Relaxed surfaces of MnCuZr4 (I422)

Miller indices refer to the conventional cell with roughly a = 6.6 Å, c = 5.4 Å. A slab's termination, or an adsorbate's site, needn't be the most stable one. Unless it was free, the lattice is the bulk crystal's, which may come from another functional.

A (211) slab (10 Cu, 10 Mn and 40 Zr atoms), relaxed in r2SCAN with the first 16 atoms held:
60
Lattice="9.1382 0 0 -4.6497 9.9747 0 0 0 26.628" pbc="T T F"
Cu 4.65 3.905 11.376
Cu -2.244 8.892 11.376
Mn 2.405 3.544 12.668
Mn 4.65 8.531 12.668
Zr 6.974 4.4 12.907
Zr 0.081 9.387 12.907
Zr 1.706 0.86 13.349
Zr 7.755 0.88 13.279
Zr 3.95 5.848 13.349
Zr 0.861 5.867 13.279
Zr 4.73 2.327 13.721
Zr -2.164 7.315 13.721
Cu 0.161 3.183 13.96
Cu 2.405 8.171 13.96
Mn 7.055 2.823 15.252
Mn 0.161 7.81 15.252
Mn 2.164 4.927 7.309
Mn 4.408 9.914 7.309
Zr 4.521 0.863 7.981
Zr -2.372 5.85 7.981
Zr 7.587 2.305 8.22
Zr 0.693 7.293 8.22
Zr 1.51 2.228 8.325
Zr 3.754 7.215 8.325
Zr 4.567 3.75 8.693
Cu -0.035 4.592 8.674
Zr -2.327 8.737 8.693
Cu 2.209 9.579 8.674
Mn 6.909 4.22 10.072
Mn 0.016 9.207 10.072
Zr 0.018 0.116 10.222
Zr 2.262 5.103 10.222
Zr 3.065 1.594 10.658
Zr 6.151 1.555 10.742
Zr -0.743 6.543 10.742
Zr 5.31 6.581 10.658
Zr 0.065 3.01 11.124
Zr 2.309 7.997 11.124
Zr 2.526 3.705 15.544
Zr 4.77 8.692 15.544
Zr 3.309 0.202 15.918
Zr 5.553 5.19 15.918
Zr 6.392 0.124 15.994
Zr -0.502 5.111 15.994
Zr 0.296 1.651 16.369
Zr 2.54 6.638 16.369
Cu 4.828 2.486 16.572
Cu -2.066 7.474 16.572
Zr 7.134 2.983 17.93
Zr 0.24 7.97 17.93
Mn 2.657 2.148 17.98
Mn 4.902 7.136 17.98
Zr 1.046 4.417 18.306
Zr 3.29 9.404 18.306
Zr 4.15 4.442 18.446
Zr -2.744 9.429 18.446
Zr 4.818 0.785 18.735
Zr -2.076 5.772 18.735
Cu 0.358 1.75 19.073
Cu 2.602 6.738 19.073

A (211) slab (10 Cu, 10 Mn and 40 Zr atoms, net moment 0.8 μB), relaxed in r2SCAN with the first 20 atoms held:
60
Lattice="9.1382 0 0 -4.6497 9.9747 0 0 0 27.92" pbc="T T F"
Zr 3.266 0.158 11.987
Zr 5.51 5.146 11.987
Zr 6.356 0.139 12.057
Zr -0.538 5.126 12.057
Zr 0.242 1.606 12.429
Zr 2.486 6.593 12.429
Cu 4.811 2.462 12.668
Cu -2.083 7.449 12.668
Mn 2.566 2.101 13.96
Mn 4.811 7.088 13.96
Zr 7.136 2.957 14.199
Zr 0.242 7.944 14.199
Zr 1.022 4.424 14.571
Zr 4.111 4.404 14.641
Zr -2.783 9.392 14.641
Zr 3.266 9.411 14.571
Zr 4.891 0.884 15.013
Zr -2.003 5.871 15.013
Cu 0.322 1.74 15.252
Cu 2.566 6.727 15.252
Cu 4.715 3.862 7.748
Mn 2.309 3.5 8.615
Mn 4.575 8.486 8.616
Zr 6.989 4.411 9.288
Zr 0.087 9.42 9.287
Zr 7.772 0.908 9.514
Zr 0.904 5.888 9.544
Zr 1.698 0.79 9.639
Zr 3.977 5.764 9.591
Zr 4.758 2.338 9.941
Cu 0.171 3.169 9.997
Zr -2.143 7.317 9.984
Cu 2.407 8.163 9.984
Mn 7.078 2.797 11.383
Mn 0.188 7.794 11.378
Zr 4.698 8.672 11.521
Zr 2.452 3.694 11.553
Mn 7.219 1.359 16.49
Mn 0.315 6.338 16.486
Zr 2.671 2.238 16.842
Zr 4.917 7.24 16.837
Zr 5.71 3.713 17.209
Zr -1.192 8.726 17.184
Zr -0.349 3.628 17.286
Zr 1.888 8.644 17.265
Zr 0.449 0.186 17.641
Zr 2.687 5.176 17.64
Cu -1.922 6.008 17.843
Cu 4.987 1.028 17.855
Zr 7.279 1.495 19.204
Zr 0.383 6.487 19.173
Mn 2.774 0.675 19.27
Mn 5.045 5.677 19.268
Zr 1.201 2.954 19.584
Zr 3.42 7.894 19.557
Zr 4.279 2.969 19.719
Zr -2.586 7.962 19.674
Zr -1.935 4.3 19.994
Zr 0.31 9.277 19.996
Cu 2.732 5.265 20.341

A (110) slab (4 Cu, 4 Mn and 16 Zr atoms, net moment 0.6 μB), relaxed in r2SCAN with the first 12 atoms held:
24
Lattice="5.3682 0 0 2.8212 4.567 0 0 0 32.7011" pbc="T T F"
Zr 5.451 1.543 12.304
Zr 2.738 3.024 12.304
Zr 2.684 0 13.817
Cu 0 0 14.705
Mn 4.095 2.284 14.705
Zr 1.411 2.284 15.594
Zr 4.012 0.741 17.107
Zr 4.177 3.827 17.107
Zr 1.411 2.284 18.62
Mn 0 0 19.509
Cu 4.095 2.284 19.509
Zr 2.684 0 20.398
Zr 3.963 0.637 7.739
Zr 4.227 3.93 7.739
Zr 1.411 2.284 8.923
Cu 4.095 2.284 9.923
Mn 0 0 9.956
Zr 2.684 0 10.759
Zr 5.444 1.574 21.95
Zr 2.745 2.993 21.95
Zr 2.684 0 23.321
Cu 0 0 24.355
Mn 4.095 2.284 24.496
Zr 1.411 2.284 24.892

A (101) slab (6 Cu, 6 Mn and 24 Zr atoms), relaxed in r2SCAN with the first 12 atoms held:
36
Lattice="5.3682 0 0 -2.8212 10.6374 0 0 0 26.0365" pbc="T T F"
Zr 2.738 5.209 11.625
Zr -1.356 10.528 11.625
Cu 2.821 2.377 11.987
Cu -1.273 7.696 11.987
Zr 0.137 3.18 12.369
Zr 1.411 8.499 12.369
Zr 4.232 0.594 13.668
Zr 0.137 5.913 13.668
Mn 1.548 1.397 14.049
Mn 2.821 6.716 14.049
Zr 2.904 3.884 14.412
Zr -1.191 9.203 14.412
Zr 4.083 1.952 7.674
Zr -0.011 7.271 7.674
Cu 0.018 4.408 7.943
Cu 1.291 9.726 7.943
Zr 2.709 5.092 8.4
Zr -1.385 10.411 8.4
Zr 1.422 2.509 9.53
Zr 2.696 7.828 9.53
Mn 4.08 3.317 9.954
Mn -0.015 8.636 9.954
Zr 4.168 0.522 10.258
Zr 0.074 5.841 10.258
Zr 0.209 3.319 15.8
Zr 1.483 8.638 15.8
Cu 0.306 0.437 16.127
Cu 1.58 5.756 16.127
Zr 2.995 1.249 16.457
Zr -1.1 6.568 16.457
Zr 2.885 3.937 17.727
Zr -1.21 9.255 17.727
Zr 0.426 1.827 18.343
Zr 1.699 7.145 18.343
Mn 0.17 4.761 18.353
Mn 1.443 10.08 18.353

A (312) slab (8 Cu, 8 Mn and 32 Zr atoms, net moment 0.4 μB), relaxed in r2SCAN with the first 20 atoms held:
48
Lattice="5.3682 0 0 -0.2743 13.2562 0 0 0 27.8092" pbc="T T F"
Cu 0 3.481 11.422
Mn 2.547 10.109 11.422
Zr 2.684 4.125 12.035
Zr -0.083 6.285 11.959
Zr 1.411 1.264 12.465
Zr 3.903 12.36 12.54
Mn 4.095 1.908 13.077
Cu 1.273 8.536 13.077
Zr 1.191 11.34 13.614
Zr 3.958 9.18 13.689
Zr 2.684 6.318 14.12
Zr 0.083 4.159 14.195
Cu 2.821 0.334 14.732
Mn 0 6.962 14.732
Zr 0.137 0.978 15.344
Zr 2.738 3.138 15.269
Zr 3.958 11.373 15.775
Zr 1.356 9.213 15.85
Cu 4.095 5.389 16.387
Mn 1.273 12.017 16.387
Zr 2.293 12.613 7.659
Zr -0.144 10.632 7.757
Mn 5.247 0.203 7.966
Cu 2.558 6.613 8.237
Zr 2.423 9.519 8.734
Zr -0.133 7.299 8.871
Zr 4.014 4.291 9.196
Zr 1.451 2.144 9.254
Mn 1.268 4.962 9.664
Cu 3.769 11.719 9.764
Zr 1.075 12.352 10.336
Zr 4.029 1.205 10.363
Zr 2.609 7.294 10.842
Zr -0.145 9.458 10.782
Zr 1.407 6.048 17.013
Zr 4.013 8.234 16.995
Zr 0.096 3.165 17.44
Zr 2.946 0.976 17.502
Mn 2.812 3.783 17.981
Cu 0.002 10.474 18.137
Zr 0.194 0.01 18.46
Zr 2.65 11.131 18.59
Zr 1.461 8.177 18.961
Zr 4.121 6.019 19.055
Cu 1.451 2.209 19.597
Mn 4.167 8.964 19.827
Zr 1.392 4.961 19.958
Zr 4.093 2.827 20.06

A (112) slab (6 Cu, 6 Mn and 24 Zr atoms), relaxed in r2SCAN:
36
Lattice="5.3682 0 0 0 9.6071 0 0 0 27.8987" pbc="T T F"
Zr 0.261 7.128 7.764
Mn 3.965 4.907 7.893
Zr 1.313 4.028 8.341
Zr 1.527 0.792 8.41
Cu 4.201 9.514 8.383
Zr 2.812 7.201 9.201
Zr 4.053 2.493 9.595
Cu 2.763 4.801 10.502
Zr 0.065 5.662 10.457
Mn 2.829 0.051 10.64
Zr 0.189 8.693 10.58
Zr 1.29 2.39 11.11
Zr 3.034 7.227 12.198
Zr 4.206 3.885 12.711
Mn 1.548 4.819 12.725
Cu 1.55 0 12.863
Zr 4.226 0.863 12.875
Zr 0.295 7.216 13.661
Zr 1.527 2.412 14.239
Cu 0.272 4.803 15.036
Zr 2.964 5.666 15.024
Mn 0.274 0.016 15.175
Zr 2.984 8.689 15.188
Zr 4.155 2.424 15.701
Zr 0.532 7.194 16.789
Zr 1.634 3.889 17.319
Mn 4.361 4.855 17.26
Zr 1.757 0.858 17.442
Cu 4.427 9.604 17.397
Zr 3.137 7.296 18.304
Zr 4.378 2.397 18.698
Cu 2.989 4.71 19.517
Zr 0.295 5.596 19.489
Zr 0.509 8.831 19.559
Mn 3.225 0.103 20.007
Zr 1.562 2.325 20.136
